Relaxed structures: Rh(111) on TiO2(110) (rutile structure)

The metal film is strained to fit the substrate, and the learned potential PET-MAD placed it. DFT then relaxed the substrate's upper half and the film's two nearest planes, with the rest of the film rigid.

The substrate's slab alone (48 O and 24 Ti atoms), relaxed in r2SCAN+rVV10:
72
Lattice="-6.4818 2.9518 0 -6.4818 -8.8555 0 0 0 28.3174" pbc="T T F"
O -9.721 -5.894 5.5
O -9.721 -2.942 5.5
O -3.239 -2.942 5.5
O -3.239 0.01 5.5
Ti -9.721 -7.364 6.58
O -7.681 -7.371 6.554
O -11.76 -4.42 6.556
Ti -9.721 -4.412 6.58
O -7.681 -4.42 6.554
O -5.279 -4.42 6.556
Ti -3.239 -4.412 6.58
O -7.681 -1.468 6.554
O -5.279 -1.468 6.556
Ti -3.239 -1.46 6.58
O -1.199 -1.468 6.554
O -5.279 1.484 6.556
Ti -6.48 -8.854 6.844
Ti -6.48 -5.902 6.844
Ti -6.48 -2.95 6.844
Ti -6.48 0.002 6.844
O -9.721 -5.902 8.021
O -9.721 -2.95 8.021
O -3.239 -2.95 8.021
O -3.239 0.001 8.021
O -6.481 -8.854 8.69
O -6.481 -5.902 8.69
O -6.481 -2.95 8.69
O -6.481 0.002 8.69
O -8.454 -7.38 9.963
Ti -6.482 -7.38 9.963
Ti -9.723 -5.904 9.963
O -10.991 -4.428 9.963
O -8.454 -4.428 9.963
Ti -6.482 -4.428 9.963
O -4.509 -4.428 9.963
Ti -9.723 -2.952 9.963
Ti -3.241 -2.952 9.963
O -8.454 -1.476 9.963
Ti -6.482 -1.476 9.963
O -4.509 -1.476 9.963
O -1.972 -1.476 9.963
Ti -3.241 0 9.963
Ti -6.482 1.476 9.963
O -4.509 1.476 9.963
O -6.482 -8.854 11.236
O -6.482 -5.902 11.236
O -6.482 -2.95 11.236
O -6.482 0.001 11.236
O -9.722 -5.909 11.905
O -9.722 -2.957 11.905
O -3.24 -2.957 11.905
O -3.24 -0.005 11.905
Ti -6.481 -8.852 13.083
Ti -6.481 -5.9 13.083
Ti -6.481 -2.948 13.083
Ti -6.481 0.004 13.083
Ti -9.722 -7.361 13.347
Ti -9.722 -4.409 13.347
Ti -3.24 -4.409 13.347
Ti -3.24 -1.457 13.347
O -7.682 -7.376 13.371
O -11.761 -4.425 13.37
O -7.682 -4.425 13.371
O -5.279 -4.425 13.37
O -7.682 -1.473 13.371
O -5.279 -1.473 13.37
O -1.2 -1.473 13.371
O -5.279 1.479 13.37
O -9.722 -5.897 14.428
O -9.722 -2.945 14.428
O -3.24 -2.945 14.428
O -3.24 0.007 14.428

The strained film alone (48 Rh atoms), relaxed in r2SCAN+rVV10:
48
Lattice="-6.4818 2.9518 0 -6.4818 -8.8555 0 0 0 28.3174" pbc="T T F"
Rh -7.035 -8.481 16.752
Rh -5.414 -6.267 16.752
Rh -8.115 -6.021 16.752
Rh -10.816 -5.775 16.752
Rh -3.794 -4.053 16.752
Rh -6.495 -3.807 16.752
Rh -9.195 -3.561 16.752
Rh -2.173 -1.839 16.752
Rh -4.874 -1.593 16.752
Rh -7.575 -1.347 16.752
Rh -3.254 0.621 16.752
Rh -5.954 0.867 16.752
Rh -8.309 -7.577 18.892
Rh -6.688 -5.363 18.892
Rh -9.389 -5.117 18.892
Rh -12.09 -4.871 18.892
Rh -5.068 -3.149 18.892
Rh -7.768 -2.903 18.892
Rh -10.469 -2.657 18.892
Rh -3.447 -0.935 18.892
Rh -6.148 -0.689 18.892
Rh -8.849 -0.443 18.892
Rh -4.528 1.525 18.892
Rh -7.228 1.77 18.892
Rh -6.884 -6.922 21.018
Rh -9.585 -6.676 21.018
Rh -5.263 -4.708 21.018
Rh -7.964 -4.462 21.018
Rh -10.665 -4.216 21.018
Rh -3.643 -2.494 21.018
Rh -6.344 -2.248 21.018
Rh -9.044 -2.002 21.018
Rh -2.023 -0.28 21.018
Rh -4.723 -0.034 21.018
Rh -7.424 0.212 21.018
Rh -5.804 2.426 21.018
Rh -7.064 -8.48 23.205
Rh -5.443 -6.266 23.205
Rh -8.144 -6.02 23.205
Rh -10.845 -5.774 23.205
Rh -3.823 -4.052 23.205
Rh -6.524 -3.806 23.205
Rh -9.225 -3.56 23.205
Rh -2.203 -1.838 23.205
Rh -4.903 -1.592 23.205
Rh -7.604 -1.346 23.205
Rh -3.283 0.622 23.205
Rh -5.984 0.868 23.205
